Relaxed surfaces of NaHf5Ti2Te7Si7 (Cc)

Miller indices refer to the conventional cell with roughly a = 8.1 Å, b = 23.2 Å, c = 13.1 Å, beta = 119.8°. A slab's termination, or an adsorbate's site, needn't be the most stable one. Unless it was free, the lattice is the bulk crystal's, which may come from another functional.

A (110) slab (40 Hf, 8 Na, 56 Si, 56 Te and 16 Ti atoms), relaxed in r2SCAN with the first 70 atoms held:
176
Lattice="13.1037 0 0 -4.0316 24.2652 0 0 0 28.6035" pbc="T T F"
Hf 2.78 8.271 11.737
Hf 0.764 20.403 11.737
Si 6.786 6.137 11.849
Te 5.301 9.724 11.76
Si 4.77 18.269 11.849
Te 3.285 21.857 11.76
Si 9.326 6.277 12.349
Si 7.31 18.41 12.349
Te 10.821 2.709 12.42
Hf 0.255 4.151 12.444
Te 8.805 14.842 12.42
Hf -1.761 16.283 12.444
Hf 7.819 8.564 12.688
Hf 5.804 20.697 12.688
Si 11.832 6.422 12.827
Te 10.327 10.054 12.822
Si 9.816 18.555 12.827
Te 8.311 22.187 12.822
Te 2.809 3.011 13.337
Si 1.258 6.576 13.298
Te 0.793 15.143 13.337
Si -0.757 18.709 13.298
Ti 5.303 4.527 13.384
Ti 3.287 16.66 13.384
Hf -0.259 8.858 13.651
Hf -2.275 20.99 13.651
Si 3.794 6.706 13.775
Te 2.253 10.332 13.79
Si 1.778 18.839 13.775
Te 0.237 22.465 13.79
Si 6.299 6.856 14.249
Si 4.283 18.989 14.249
Te 7.822 3.339 14.286
Te 5.806 15.472 14.286
Ti 10.325 4.839 14.355
Ti 8.31 16.971 14.355
Hf 4.791 9.148 14.611
Hf 2.775 21.281 14.611
Si 8.839 7.023 14.746
Te 7.345 10.592 14.72
Si 6.824 19.156 14.746
Te 5.329 22.725 14.72
Te -0.293 3.567 15.248
Si 11.322 7.166 15.221
Te -2.309 15.699 15.248
Si 9.306 19.299 15.221
Na 10.308 1.39 15.386
Hf 2.254 5.04 15.363
Na 8.292 13.522 15.386
Hf 0.238 17.173 15.363
Na 3.756 0.946 15.52
Na 1.74 13.079 15.52
Ti 9.839 9.358 15.602
Ti 7.823 21.491 15.602
Si 0.758 7.328 15.715
Te -0.746 10.847 15.691
Si -1.258 19.461 15.715
Te -2.761 22.98 15.691
Te 4.805 3.864 16.171
Si 3.264 7.474 16.193
Te 2.789 15.997 16.171
Si 1.248 19.606 16.193
Hf 7.316 5.331 16.316
Hf 5.3 17.464 16.316
Ti 1.758 9.639 16.582
Te 4.243 11.193 16.617
Ti -0.258 21.772 16.582
Te 2.227 23.326 16.617
Si 5.795 7.607 16.67
Si 3.779 19.74 16.67
Te 12.145 1.816 6.991
Si 8.538 16.997 7.659
Te 11.544 8.267 7.755
Te 9.49 20.696 7.848
Te 3.855 1.96 7.86
Ti 1.22 2.914 7.99
Te 2.041 13.81 8.002
Hf 7.098 19.176 8.034
Si -0.042 5.081 8.217
Hf 9.052 7.138 8.226
Si -2.189 17.246 8.21
Si 2.303 5.233 8.619
Si 0.211 17.401 8.629
Na -0.212 11.729 8.685
Na 8.558 23.566 8.745
Te 3.345 8.651 8.815
Te 1.317 20.809 8.839
Te 8.834 2.167 8.943
Hf 6.227 3.131 8.858
Hf 4.233 15.204 8.871
Ti 0.83 7.336 9.028
Te 6.807 14.128 9.018
Si 2.772 17.495 9.032
Ti -1.222 19.504 9.027
Si 4.773 5.384 9.063
Si 7.273 5.503 9.396
Si 5.272 17.641 9.398
Hf 11.449 3.317 9.519
Na 4.045 11.686 9.507
Hf 9.389 15.458 9.636
Te 8.172 9.24 9.725
Te 6.176 21.273 9.73
Na 0.69 23.739 9.739
Si 9.902 5.519 9.989
Ti 5.731 7.619 9.973
Si 7.891 17.673 9.961
Ti 3.716 19.739 9.952
Te -1.272 14.117 10.397
Hf 1.244 15.648 10.431
Te 0.798 1.958 10.486
Hf 3.309 3.578 10.537
Si -0.714 5.736 10.468
Si -2.731 17.886 10.47
Hf 10.845 8.001 10.76
Te 0.269 9.465 10.8
Hf 8.824 20.153 10.759
Te -1.74 21.641 10.824
Si 1.786 5.847 10.945
Si -0.235 17.975 10.919
Si 4.317 5.991 11.415
Si 2.292 18.09 11.389
Te 5.796 2.275 11.47
Hf 8.333 3.852 11.467
Te 3.778 14.48 11.52
Hf 6.322 15.992 11.462
Si 8.335 7.761 17.126
Si 6.302 19.886 17.096
Te 9.865 4.107 17.168
Te 7.839 16.217 17.157
Hf -0.722 5.608 17.305
Hf -2.763 17.743 17.285
Te 9.349 11.566 17.547
Hf 4.785 22.144 17.532
Si 10.799 7.884 17.564
Hf 6.777 10.019 17.572
Si 8.779 20.013 17.552
Te 7.319 23.698 17.579
Si 0.226 8.055 18.088
Si -1.759 20.188 18.089
Hf 4.294 5.906 18.207
Te -0.257 16.487 18.244
Te 1.825 4.391 18.312
Hf 2.244 18.018 18.254
Si 2.633 8.147 18.376
Hf -1.293 10.282 18.535
Si 0.707 20.292 18.535
Hf -3.328 22.401 18.524
Te 1.277 11.503 18.926
Te -0.787 23.668 18.944
Si 5.435 8.216 19.022
Si 3.245 20.461 19.001
Hf 9.311 6.176 19.097
Hf 7.293 18.305 19.055
Te 6.773 4.823 19.235
Hf 1.768 22.632 19.241
Hf 3.816 10.375 19.319
Te 4.821 16.734 19.292
Si 7.825 8.372 19.496
Si 5.747 20.519 19.652
Ti 1.341 6.603 19.88
Si 10.268 8.558 19.914
Ti -0.698 18.665 19.877
Si 8.22 20.683 19.87
Te 4.121 23.897 20.144
Hf 8.834 10.807 20.167
Te 6.15 11.74 20.162
Hf 6.79 22.94 20.194
Te 11.898 5.482 20.287
Te 9.835 17.607 20.296
Si 3.6 7.847 20.47
Si -0.493 8.261 20.532
Si -2.549 20.34 20.512
Ti 4.062 18.891 20.664
Te -1.909 11.669 21.156
Te 9.152 23.744 21.21
Te 1.574 18.299 21.301
